Relaxed structures from a DFT study of SiH3CH3 adsorbed on Si-terminated TiSi(210) (axes b < c < a)

They can include metastable forms and reference structures, such as a clean host or a free molecule. Learned potentials proposed many of the starting structures, and made any amorphous part.

A slab (CH6Si33Ti32), relaxed in rev-vdW-DF2 with the first 36 atoms held:
72
Lattice="10.9641 0 0 -4.5495 8.8918 0 0 0 25" pbc="T T F"
Si -0.157 1.901 6
Si 4.657 3.206 6
Si -2.432 6.347 6
Si 2.382 7.652 6
Ti 2.087 3.151 6.142
Ti 6.984 4.295 6.142
Ti -0.188 7.597 6.142
Ti 4.709 8.741 6.142
Ti 1.447 0.019 6.636
Ti 6.344 1.162 6.636
Ti -0.828 4.465 6.636
Ti 4.069 5.608 6.636
Si 3.774 1.107 6.778
Si 8.588 2.413 6.778
Si 1.499 5.553 6.778
Si 6.313 6.859 6.778
Si 8.401 0.67 8.426
Si 2.251 1.975 8.426
Si 6.126 5.116 8.426
Si -0.024 6.421 8.426
Ti -0.319 1.92 8.568
Ti 4.578 3.064 8.568
Ti -2.594 6.366 8.568
Ti 2.303 7.51 8.568
Ti 7.73 3.234 9.062
Ti 1.663 4.377 9.062
Ti 5.455 7.68 9.062
Ti -0.612 8.823 9.062
Si 6.182 1.181 9.204
Si -0.907 4.322 9.204
Si 3.907 5.627 9.204
Si -3.182 8.768 9.204
Si -0.155 0.744 10.852
Si 3.72 3.885 10.852
Si -2.43 5.19 10.852
Si 1.445 8.331 10.852
Ti 8.233 0.702 11.039
Ti 2.168 1.819 11.044
Ti 5.955 5.143 11.04
Ti -0.1 6.267 11.031
Ti 5.321 1.997 11.512
Ti -0.75 3.144 11.49
Ti 3.042 6.437 11.495
Ti -3.022 7.581 11.501
Si 7.615 3.138 11.641
Si 1.519 4.34 11.624
Si 5.348 7.589 11.63
Si -0.758 8.793 11.626
Ti -2.51 5.102 13.342
Ti 3.596 3.909 13.353
Ti 1.312 8.356 13.351
Ti -0.263 0.645 13.456
Si 1.308 2.735 13.534
Si 6.178 3.908 13.529
Si -0.968 7.174 13.517
Si 3.88 8.345 13.473
Ti 2.951 0.828 13.779
Ti 7.908 1.895 13.829
Ti 0.676 5.29 13.76
Ti 5.591 6.334 13.761
Si -0.933 3.29 14.11
Si 5.241 1.829 14.195
Si 2.969 6.278 14.174
Si -3.206 7.609 14.16
H -0.041 0.56 15.291
H 7.997 1.704 15.692
Si 9.505 1.104 15.882
H 4.058 7.724 16.54
H -0.894 2.184 16.759
C 4.548 8.567 17.048
H 5.477 8.204 17.514
H 8.427 0.031 17.845

A slab (CH6Si33Ti32), relaxed in rev-vdW-DF2 with the first 36 atoms held:
72
Lattice="10.9641 0 0 -4.5495 8.8918 0 0 0 25" pbc="T T F"
Si -0.157 1.901 6
Si 4.657 3.206 6
Si -2.432 6.347 6
Si 2.382 7.652 6
Ti 2.087 3.151 6.142
Ti 6.984 4.295 6.142
Ti -0.188 7.597 6.142
Ti 4.709 8.741 6.142
Ti 1.447 0.019 6.636
Ti 6.344 1.162 6.636
Ti -0.828 4.465 6.636
Ti 4.069 5.608 6.636
Si 3.774 1.107 6.778
Si 8.588 2.413 6.778
Si 1.499 5.553 6.778
Si 6.313 6.859 6.778
Si 8.401 0.67 8.426
Si 2.251 1.975 8.426
Si 6.126 5.116 8.426
Si -0.024 6.421 8.426
Ti -0.319 1.92 8.568
Ti 4.578 3.064 8.568
Ti -2.594 6.366 8.568
Ti 2.303 7.51 8.568
Ti 7.73 3.234 9.062
Ti 1.663 4.377 9.062
Ti 5.455 7.68 9.062
Ti -0.612 8.823 9.062
Si 6.182 1.181 9.204
Si -0.907 4.322 9.204
Si 3.907 5.627 9.204
Si -3.182 8.768 9.204
Si -0.155 0.744 10.852
Si 3.72 3.885 10.852
Si -2.43 5.19 10.852
Si 1.445 8.331 10.852
Ti 8.233 0.702 11.037
Ti 2.167 1.819 11.045
Ti 5.955 5.144 11.04
Ti -0.1 6.267 11.032
Ti 5.321 1.998 11.511
Ti -0.751 3.144 11.493
Ti 3.043 6.436 11.497
Ti -3.022 7.581 11.5
Si 7.614 3.139 11.639
Si 1.518 4.34 11.625
Si 5.348 7.589 11.63
Si -0.758 8.793 11.625
Ti -2.509 5.101 13.342
Ti 3.595 3.916 13.354
Ti 1.31 8.357 13.352
Ti -0.264 0.644 13.455
Si 1.31 2.734 13.541
Si 6.178 3.909 13.525
Si -0.966 7.172 13.515
Si 3.877 8.346 13.465
Ti 2.953 0.828 13.78
Ti 7.909 1.898 13.829
Ti 0.681 5.293 13.76
Ti 5.59 6.335 13.764
Si -0.931 3.284 14.111
Si 5.24 1.832 14.192
Si 2.972 6.288 14.189
Si -3.204 7.609 14.158
H -0.083 0.486 15.287
H 7.951 1.625 15.676
Si 9.447 0.995 15.867
H 4.458 8.589 16.489
H -0.419 2.99 16.985
C -0.878 2.044 17.304
H -0.126 1.463 17.86
H 9.257 2.277 17.988

A slab (CH6Si33Ti32), relaxed in rev-vdW-DF2 with the first 36 atoms held:
72
Lattice="10.9641 0 0 -4.5495 8.8918 0 0 0 25" pbc="T T F"
Si -0.157 1.901 6
Si 4.657 3.206 6
Si -2.432 6.347 6
Si 2.382 7.652 6
Ti 2.087 3.151 6.142
Ti 6.984 4.295 6.142
Ti -0.188 7.597 6.142
Ti 4.709 8.741 6.142
Ti 1.447 0.019 6.636
Ti 6.344 1.162 6.636
Ti -0.828 4.465 6.636
Ti 4.069 5.608 6.636
Si 3.774 1.107 6.778
Si 8.588 2.413 6.778
Si 1.499 5.553 6.778
Si 6.313 6.859 6.778
Si 8.401 0.67 8.426
Si 2.251 1.975 8.426
Si 6.126 5.116 8.426
Si -0.024 6.421 8.426
Ti -0.319 1.92 8.568
Ti 4.578 3.064 8.568
Ti -2.594 6.366 8.568
Ti 2.303 7.51 8.568
Ti 7.73 3.234 9.062
Ti 1.663 4.377 9.062
Ti 5.455 7.68 9.062
Ti -0.612 8.823 9.062
Si 6.182 1.181 9.204
Si -0.907 4.322 9.204
Si 3.907 5.627 9.204
Si -3.182 8.768 9.204
Si -0.155 0.744 10.852
Si 3.72 3.885 10.852
Si -2.43 5.19 10.852
Si 1.445 8.331 10.852
Ti 8.23 0.694 11.032
Ti 2.177 1.821 11.04
Ti 5.945 5.135 11.043
Ti -0.104 6.268 11.037
Ti 5.321 1.998 11.492
Ti -0.744 3.146 11.511
Ti 3.051 6.454 11.485
Ti -3.027 7.587 11.51
Si 7.624 3.132 11.613
Si 1.53 4.351 11.632
Si 5.348 7.584 11.641
Si -0.759 8.79 11.623
Ti 1.309 8.364 13.341
Ti -0.21 0.644 13.355
Ti -2.487 5.07 13.352
Si 1.305 2.733 13.519
Si 6.2 3.896 13.486
Ti 3.602 3.951 13.468
Si -0.984 7.177 13.524
Si 3.911 8.374 13.52
Ti 2.932 0.817 13.77
Ti 7.869 1.904 13.757
Ti 0.63 5.271 13.759
Ti 5.566 6.319 13.829
Si 5.262 1.803 14.139
Si 2.874 6.345 14.104
Si -0.935 3.177 14.191
Si -3.222 7.631 14.188
H 3.487 3.751 15.323
H 5.532 6.149 15.682
Si 4.494 4.903 15.893
H 6.509 3.526 16.568
H 3.513 5.599 16.791
C 5.597 3.897 17.055
H 5.043 3.04 17.467
H 5.893 4.553 17.889

A slab (CH6Si33Ti32), relaxed in rev-vdW-DF2 with the first 36 atoms held:
72
Lattice="10.9641 0 0 -4.5495 8.8918 0 0 0 25" pbc="T T F"
Si -0.157 1.901 6
Si 4.657 3.206 6
Si -2.432 6.347 6
Si 2.382 7.652 6
Ti 2.087 3.151 6.142
Ti 6.984 4.295 6.142
Ti -0.188 7.597 6.142
Ti 4.709 8.741 6.142
Ti 1.447 0.019 6.636
Ti 6.344 1.162 6.636
Ti -0.828 4.465 6.636
Ti 4.069 5.608 6.636
Si 3.774 1.107 6.778
Si 8.588 2.413 6.778
Si 1.499 5.553 6.778
Si 6.313 6.859 6.778
Si 8.401 0.67 8.426
Si 2.251 1.975 8.426
Si 6.126 5.116 8.426
Si -0.024 6.421 8.426
Ti -0.319 1.92 8.568
Ti 4.578 3.064 8.568
Ti -2.594 6.366 8.568
Ti 2.303 7.51 8.568
Ti 7.73 3.234 9.062
Ti 1.663 4.377 9.062
Ti 5.455 7.68 9.062
Ti -0.612 8.823 9.062
Si 6.182 1.181 9.204
Si -0.907 4.322 9.204
Si 3.907 5.627 9.204
Si -3.182 8.768 9.204
Si -0.155 0.744 10.852
Si 3.72 3.885 10.852
Si -2.43 5.19 10.852
Si 1.445 8.331 10.852
Ti 8.225 0.693 11.043
Ti 2.175 1.82 11.041
Ti 5.956 5.142 11.03
Ti -0.095 6.266 11.04
Ti 5.315 2.003 11.502
Ti -0.748 3.143 11.51
Ti 3.045 6.441 11.492
Ti -3.03 7.591 11.493
Si 7.621 3.133 11.627
Si 1.518 4.339 11.64
Si 5.342 7.584 11.624
Si -0.748 8.788 11.629
Ti 3.6 3.876 13.344
Ti -0.212 0.632 13.353
Ti -2.492 5.071 13.352
Si 1.301 2.727 13.53
Si 6.182 3.91 13.518
Si -0.994 7.158 13.473
Ti 1.3 8.306 13.456
Si 3.913 8.352 13.53
Ti 2.925 0.829 13.76
Ti 7.879 1.909 13.777
Ti 0.681 5.305 13.828
Ti 5.617 6.345 13.758
Si 3.052 6.215 14.111
Si 5.224 1.844 14.162
Si -0.935 3.184 14.197
Si -3.207 7.631 14.175
H 1.357 8.531 15.292
H 0.574 5.487 15.69
Si 0.969 7.062 15.881
H -1.399 7.665 16.54
H 2.176 6.889 16.758
C -0.429 7.564 17.048
H -0.179 8.527 17.521
H -0.535 6.808 17.84

A slab (CH6Si33Ti32), relaxed in rev-vdW-DF2 with the first 36 atoms held:
72
Lattice="10.9641 0 0 -4.5495 8.8918 0 0 0 25" pbc="T T F"
Si -0.157 1.901 6
Si 4.657 3.206 6
Si -2.432 6.347 6
Si 2.382 7.652 6
Ti 2.087 3.151 6.142
Ti 6.984 4.295 6.142
Ti -0.188 7.597 6.142
Ti 4.709 8.741 6.142
Ti 1.447 0.019 6.636
Ti 6.344 1.162 6.636
Ti -0.828 4.465 6.636
Ti 4.069 5.608 6.636
Si 3.774 1.107 6.778
Si 8.588 2.413 6.778
Si 1.499 5.553 6.778
Si 6.313 6.859 6.778
Si 8.401 0.67 8.426
Si 2.251 1.975 8.426
Si 6.126 5.116 8.426
Si -0.024 6.421 8.426
Ti -0.319 1.92 8.568
Ti 4.578 3.064 8.568
Ti -2.594 6.366 8.568
Ti 2.303 7.51 8.568
Ti 7.73 3.234 9.062
Ti 1.663 4.377 9.062
Ti 5.455 7.68 9.062
Ti -0.612 8.823 9.062
Si 6.182 1.181 9.204
Si -0.907 4.322 9.204
Si 3.907 5.627 9.204
Si -3.182 8.768 9.204
Si -0.155 0.744 10.852
Si 3.72 3.885 10.852
Si -2.43 5.19 10.852
Si 1.445 8.331 10.852
Ti 8.227 0.689 11.038
Ti 2.164 1.83 11.035
Ti 5.958 5.139 11.029
Ti -0.084 6.257 11.028
Ti 5.32 2.01 11.496
Ti -0.743 3.137 11.513
Ti 3.049 6.444 11.501
Ti -3.031 7.599 11.497
Si 7.625 3.128 11.616
Si 5.343 7.58 11.624
Si -0.751 8.827 11.63
Si 1.522 4.349 11.669
Si -1.038 7.096 13.296
Ti -0.204 0.614 13.355
Ti 3.61 3.891 13.354
Ti -2.5 5.028 13.354
Ti 1.306 8.336 13.403
Si 1.324 2.709 13.541
Si 6.183 3.912 13.502
Si 3.914 8.346 13.526
Ti 7.875 1.905 13.768
Ti 5.587 6.329 13.755
Ti 2.977 0.748 13.888
Ti 0.641 5.326 13.89
Si 3.014 6.236 14.149
Si 5.245 1.872 14.166
Si -0.922 3.159 14.206
Si -3.232 7.582 14.181
H 1.31 8.331 15.347
H 3.472 0.091 15.526
Si -0.079 7.592 15.505
H 0.346 5.944 15.593
C -0.419 7.494 17.355
H -1.41 7.037 17.507
H 0.335 6.86 17.843
H -0.424 8.498 17.8
